Relaxed structures: I4/mmm HfH2(101) on Pm-3m ScPt3(100)

5 cells of HfH2(101) on 3 of ScPt3(100), with [10-1] along [011]; the film is strained by +1.8% and −2.3% in the plane and +0.3% along its normal. The learned potential PET-MAD placed the film on the substrate, for up to three pairs of terminations. DFT then relaxed up to 6 Å on each side of the interface, with the rest of the substrate held and the rest of the film rigid, and the same atoms of each slab alone.

The interface (40 H, 20 Hf, 27 Pt and 9 Sc atoms), relaxed in r2SCAN+rVV10:
96
Lattice="3.9734 3.9734 0 -7.9469 3.9734 0 0 0 34.56" pbc="T T F"
Sc -3.973 3.972 6.614
Sc 0 3.972 6.614
Sc -3.973 7.946 6.614
Pt -1.989 1.986 6.69
Pt 1.984 1.986 6.69
Pt -1.989 5.959 6.69
Pt -3.973 1.986 8.635
Pt 0.001 1.986 8.635
Pt -5.961 3.974 8.634
Pt -1.987 3.974 8.634
Pt 1.986 3.974 8.634
Pt -3.973 5.96 8.635
Pt -1.987 1.988 10.632
Pt 1.987 1.988 10.632
Sc -3.975 3.972 10.63
Sc -0.002 3.972 10.63
Sc 3.971 3.972 10.63
Pt -1.987 5.961 10.632
Pt 0.001 1.984 12.602
Pt -5.961 3.962 12.621
Pt -1.994 3.979 12.603
Pt 1.982 3.973 12.603
Pt -3.968 5.953 12.599
Pt -0.012 5.96 12.617
Pt -1.999 2.01 14.564
Sc -3.962 3.983 14.587
Sc -0.008 3.956 14.577
Sc 3.956 3.969 14.573
Pt -5.935 5.949 14.566
Pt -2.015 5.934 14.638
Pt 0.013 1.881 16.553
Pt -3.991 2.003 16.59
Pt -5.941 3.956 16.596
Pt 1.884 3.988 16.55
Pt -1.955 3.897 16.688
Pt -4.047 5.998 16.683
Hf -3.837 4.124 18.628
Hf -1.511 1.783 18.737
Hf 1.766 2.476 18.739
H -0.091 3.079 18.745
H 3.061 3.897 18.756
H -2.477 5.491 18.812
Hf -0.657 4.899 18.921
Hf -3.067 7.312 18.923
H -3.305 2.291 19.105
H -5.671 4.659 19.116
H 0.336 1.236 19.677
H -5.17 2.792 19.692
H -1.998 3.588 19.702
H 1.218 4.325 19.673
H -4.37 5.963 19.701
H -3.866 4.093 20.934
H -1.479 1.715 20.96
H 1.706 2.505 20.961
H -0.661 4.909 21.026
H -3.048 7.295 21.027
Hf 0.358 1.189 21.724
Hf -2.018 3.562 21.709
Hf 1.182 4.341 21.72
Hf -4.395 5.939 21.711
Hf -5.186 2.769 21.75
H -3.379 2.174 22.402
H -0.218 2.983 22.409
H 2.976 3.763 22.41
H -5.779 4.575 22.403
H -2.594 5.359 22.411
H 0.191 0.983 23.783
H -2.193 3.367 23.783
H 0.986 4.161 23.783
H -4.577 5.751 23.783
H -1.398 6.545 23.783
Hf -3.557 2.006 24.454
Hf -0.378 2.8 24.454
Hf 2.801 3.595 24.454
Hf -5.941 4.389 24.454
Hf -2.762 5.184 24.454
H -1.739 1.437 25.199
H 1.439 2.231 25.199
H -4.123 3.821 25.199
H -0.945 4.615 25.199
H -3.329 6.999 25.199
H -0.55 2.623 26.518
H 2.629 3.417 26.518
H -6.113 4.212 26.518
H -2.934 5.007 26.518
H 0.245 5.801 26.518
Hf -1.918 1.253 27.218
Hf 1.26 2.048 27.218
Hf -4.302 3.638 27.218
Hf -1.124 4.432 27.218
Hf -3.508 6.816 27.218
H -0.085 0.709 28.024
H -2.469 3.093 28.024
H 0.71 3.887 28.024
H -4.853 5.477 28.024
H -1.674 6.271 28.024

The strained slab of I4/mmm HfH2(101) alone (40 H and 20 Hf atoms), relaxed in r2SCAN+rVV10:
60
Lattice="3.9734 3.9734 0 -7.9469 3.9734 0 0 0 23.04" pbc="T T F"
H -3.06 2.551 6.594
H 0.119 3.346 6.594
H 3.297 4.141 6.594
H -5.444 4.935 6.594
H -2.266 5.73 6.594
Hf -1.213 2.016 7.448
Hf 1.966 2.81 7.448
Hf -6.775 3.605 7.448
Hf -3.597 4.4 7.448
Hf -0.418 5.195 7.448
H 0.593 1.434 8.084
H -4.97 3.024 8.084
H -1.792 3.818 8.084
H 1.387 4.613 8.084
H -4.176 6.202 8.084
H -1.41 1.803 9.422
H 1.769 2.598 9.422
H -3.794 4.187 9.422
H -0.615 4.982 9.422
H -2.999 7.366 9.422
Hf 0.388 1.213 10.159
Hf -5.175 2.802 10.159
Hf -1.996 3.597 10.159
Hf 1.183 4.392 10.159
Hf -4.38 5.981 10.159
H -3.368 2.225 10.839
H -0.189 3.019 10.839
H 2.989 3.814 10.839
H -5.752 4.609 10.839
H -2.574 5.404 10.839
H 0.174 0.975 12.195
H -2.21 3.359 12.195
H 0.969 4.153 12.195
H -4.594 5.743 12.195
H -1.415 6.537 12.195
Hf -3.574 1.998 12.866
Hf -0.395 2.792 12.866
Hf 2.784 3.587 12.866
Hf -5.958 4.381 12.866
Hf -2.779 5.176 12.866
H -1.757 1.429 13.611
H 1.422 2.223 13.611
H -4.141 3.813 13.611
H -0.962 4.607 13.611
H -3.346 6.991 13.611
H -0.567 2.615 14.93
H 2.612 3.409 14.93
H -6.13 4.204 14.93
H -2.951 4.999 14.93
H 0.228 5.793 14.93
Hf -1.936 1.245 15.629
Hf 1.243 2.04 15.629
Hf -4.319 3.63 15.629
Hf -1.141 4.424 15.629
Hf -3.525 6.808 15.629
H -0.102 0.701 16.436
H -2.486 3.085 16.436
H 0.693 3.879 16.436
H -4.87 5.469 16.436
H -1.691 6.263 16.436

The interface (40 H, 20 Hf, 27 Pt and 9 Sc atoms), relaxed in r2SCAN+rVV10:
96
Lattice="3.9734 3.9734 0 -7.9469 3.9734 0 0 0 34.56" pbc="T T F"
Pt 0 1.985 6.59
Pt -5.961 3.972 6.59
Pt -1.988 3.972 6.59
Pt 1.986 3.972 6.59
Pt -3.974 5.959 6.59
Pt 0 5.959 6.59
Sc -7.945 3.973 8.444
Sc -3.971 3.973 8.444
Sc 0.002 3.973 8.444
Pt -1.987 1.986 8.506
Pt 1.986 1.986 8.506
Pt -1.987 5.96 8.506
Pt 0 1.986 10.47
Pt -5.961 3.973 10.469
Pt -1.987 3.973 10.469
Pt 1.986 3.972 10.469
Pt -3.974 5.959 10.47
Pt 0 5.959 10.47
Pt -1.977 1.978 12.44
Sc -7.941 3.976 12.436
Sc -3.976 3.976 12.429
Sc 0.007 3.966 12.431
Pt -5.963 5.954 12.448
Pt -1.988 5.966 12.438
Pt -3.968 1.99 14.407
Pt -1.976 3.973 14.399
Pt 2 3.968 14.434
Pt -3.971 5.97 14.43
Pt 0.003 1.978 14.472
Pt -5.96 3.971 14.466
Sc -3.931 4.014 16.27
Sc 0.039 4.007 16.275
Sc -3.962 7.94 16.321
Pt -2.019 2.042 16.49
Pt -1.927 5.923 16.489
Pt -5.948 5.964 16.53
H -6.502 3.284 18.347
H -3.411 3.969 18.332
H -0.045 4.588 18.331
H -0.762 1.53 18.352
H 2.352 2.407 18.802
Hf -4.658 2.52 18.864
Hf -1.502 3.358 18.869
Hf 1.858 4.215 18.89
Hf -3.787 5.882 18.889
Hf 1.013 1.091 19.056
H -2.813 2.023 19.667
H 0.382 2.923 19.682
H 3.643 3.693 19.747
H -5.091 4.406 19.683
H -2.008 5.188 19.67
H -4.66 2.546 20.993
H -1.474 3.334 20.993
H 1.715 4.14 21.01
H -3.855 5.736 21.007
H 0.933 0.978 21.093
Hf -2.822 1.998 21.701
Hf 0.366 2.82 21.735
Hf 3.557 3.599 21.741
Hf -5.173 4.383 21.734
Hf -2.021 5.17 21.701
H -1.009 1.435 22.412
H 2.18 2.222 22.413
H -3.376 3.798 22.412
H -0.218 4.616 22.41
H -2.578 6.98 22.412
H -2.967 1.83 23.778
H 0.211 2.625 23.778
H 3.39 3.42 23.778
H -5.351 4.214 23.778
H -2.173 5.009 23.778
Hf -1.153 1.264 24.449
Hf 2.026 2.058 24.449
Hf -3.537 3.648 24.449
Hf -0.358 4.442 24.449
Hf -2.742 6.826 24.449
H 0.665 0.695 25.194
H -1.719 3.079 25.194
H 1.459 3.873 25.194
H -4.103 5.463 25.194
H -0.925 6.258 25.194
H -1.324 1.086 26.513
H 1.854 1.881 26.513
H -3.708 3.47 26.513
H -0.53 4.265 26.513
H -2.914 6.649 26.513
Hf 0.486 0.511 27.213
Hf -1.898 2.896 27.213
Hf 1.281 3.69 27.213
Hf -4.282 5.28 27.213
Hf -1.104 6.074 27.213
H -0.065 2.351 28.019
H 3.114 3.145 28.019
H -5.628 3.94 28.019
H -2.449 4.735 28.019
H 0.73 5.529 28.019
